Relaxed structures: Si0.71875Ge0.28125/Ge on Si0.625Ge0.375(001)

Each layer is strained to the substrate's lattice, and an alloy is one quasirandom cell.

A superlattice of the two layers (Ge59Si37), relaxed in r2SCAN:
96
Lattice="7.798 0 0 0 7.798 0 0 0 33.6495" pbc="T T T"
Si 0.005 0.006 0.712
Ge 3.894 0.005 0.714
Si 0 3.893 0.697
Si 3.899 3.894 0.698
Si 1.948 3.897 2.034
Si 5.851 3.873 2.031
Si 1.923 0.002 2.086
Si 5.875 0.026 2.061
Si 1.945 1.968 3.404
Si 5.853 1.957 3.414
Si 1.943 5.829 3.399
Ge 5.855 5.842 3.41
Si 3.893 1.976 4.748
Si 0.007 1.98 4.756
Si 0.031 5.818 4.774
Si 3.868 5.822 4.756
Ge 0.041 0.003 6.126
Si 3.91 3.902 6.115
Si 7.787 3.896 6.126
Ge 3.858 7.795 6.116
Ge 1.951 3.9 7.513
Si 5.848 3.905 7.462
Ge 5.844 7.792 7.512
Si 1.955 7.797 7.563
Si 1.971 1.938 8.891
Ge 5.825 1.99 8.889
Ge 5.851 5.808 8.914
Si 1.947 5.86 8.914
Ge 0.031 1.956 10.286
Si 3.869 1.98 10.264
Si 0.026 5.842 10.291
Si 3.873 5.819 10.27
Ge 3.892 0.003 11.626
Si 3.879 3.897 11.636
Si 0.006 7.776 11.648
Si 0.018 3.921 11.658
Si 5.869 0.019 12.986
Si 1.952 3.903 13.011
Si 5.844 3.88 12.961
Si 1.928 7.794 13.015
Si 1.945 1.95 14.349
Si 5.853 1.955 14.334
Ge 5.847 5.843 14.347
Si 1.95 5.848 14.36
Si 3.901 1.948 15.677
Si 7.795 1.954 15.686
Si 0.022 5.843 15.712
Si 3.876 5.85 15.713
Ge 0.001 0.005 17.078
Ge 3.897 0.008 17.081
Ge 0.003 3.893 17.088
Ge 3.896 3.891 17.08
Ge 1.949 0.008 18.53
Ge 5.849 0.001 18.525
Ge 1.951 3.891 18.534
Ge 5.846 3.898 18.527
Ge 1.949 1.949 19.979
Ge 5.848 1.949 19.969
Ge 1.95 5.849 19.965
Ge 5.848 5.849 19.966
Ge 3.901 1.949 21.414
Ge 7.796 1.949 21.415
Ge 0 5.849 21.409
Ge 3.898 5.849 21.41
Ge -0.001 3.9 22.855
Ge 3.899 3.9 22.854
Ge -0.001 7.797 22.855
Ge 3.9 7.797 22.854
Ge 1.95 0 24.296
Ge 1.95 3.899 24.297
Ge 5.848 3.9 24.297
Ge 5.848 7.797 24.297
Ge 1.95 1.949 25.739
Ge 5.848 1.949 25.74
Ge 1.95 5.849 25.739
Ge 5.848 5.849 25.739
Ge 0 1.948 27.18
Ge 3.899 1.95 27.185
Ge 3.899 5.848 27.184
Ge 0 5.85 27.179
Ge -0.001 3.9 28.617
Ge 3.9 3.9 28.629
Ge 0 7.797 28.625
Ge 3.9 7.797 28.627
Ge 5.849 0 30.07
Ge 1.943 3.902 30.062
Ge 5.855 3.899 30.066
Ge 1.949 7.795 30.069
Ge 1.944 1.952 31.499
Ge 5.854 1.951 31.509
Ge 1.944 5.846 31.513
Ge 5.854 5.847 31.511
Ge 3.894 1.974 32.935
Ge 3.901 5.824 32.946
Ge 0.005 1.947 32.96
Ge 7.797 5.851 32.971
